Relaxed structures: P63/mmc MoSe2(0001) on Fm-3m CeO2(111)

4 cells of MoSe2(0001) on 3 of CeO2(111), with [2-1-10] along [1-21]; the film is strained by +0.3% and +0.3% in the plane and +0.1% along its normal. The learned potential PET-MAD placed the film on the substrate, for up to three pairs of terminations. DFT then relaxed up to 6 Å on each side of the interface, with the rest of the substrate held and the rest of the film rigid, and the same atoms of each slab alone.

The strained slab of P63/mmc MoSe2(0001) alone (16 Mo and 32 Se atoms), relaxed in r2SCAN+rVV10:
48
Lattice="0 6.6408 0 -5.7511 -3.3204 0 0 0 38.4" pbc="T T F"
Se -3.64 -0.947 7.694
Se -0.765 0.713 7.694
Se -3.64 2.373 7.694
Se -0.765 4.034 7.694
Mo -5.557 -0.947 9.347
Mo -2.682 0.713 9.347
Mo -5.557 2.374 9.347
Mo -2.682 4.034 9.347
Se -3.64 -0.947 11
Se -0.765 0.714 11.001
Se -3.64 2.374 11.001
Se -0.765 4.034 11.001
Se -5.566 -0.949 14.262
Se -2.69 0.711 14.262
Se -5.566 2.371 14.262
Se -2.69 4.031 14.262
Mo -3.648 -0.95 15.918
Mo -0.772 0.71 15.918
Mo -3.648 2.371 15.918
Mo -0.772 4.031 15.918
Se -5.566 -0.95 17.575
Se -2.69 0.71 17.575
Se -5.566 2.37 17.575
Se -2.69 4.03 17.575
Se -3.65 -0.952 20.837
Se -0.775 0.708 20.837
Se -3.65 2.368 20.837
Se -0.775 4.028 20.837
Mo -5.568 -0.952 22.492
Mo -2.693 0.708 22.492
Mo -5.568 2.368 22.492
Mo -2.693 4.028 22.492
Se -3.65 -0.952 24.148
Se -0.774 0.708 24.148
Se -3.65 2.368 24.148
Se -0.774 4.028 24.148
Se -5.569 -0.948 27.426
Se -2.693 0.713 27.426
Se -5.569 2.373 27.426
Se -2.693 4.033 27.426
Mo -3.65 -0.948 29.072
Mo -0.774 0.712 29.072
Mo -3.65 2.372 29.072
Mo -0.774 4.032 29.072
Se -5.566 -0.948 30.724
Se -2.691 0.712 30.724
Se -5.566 2.372 30.724
Se -2.691 4.032 30.724
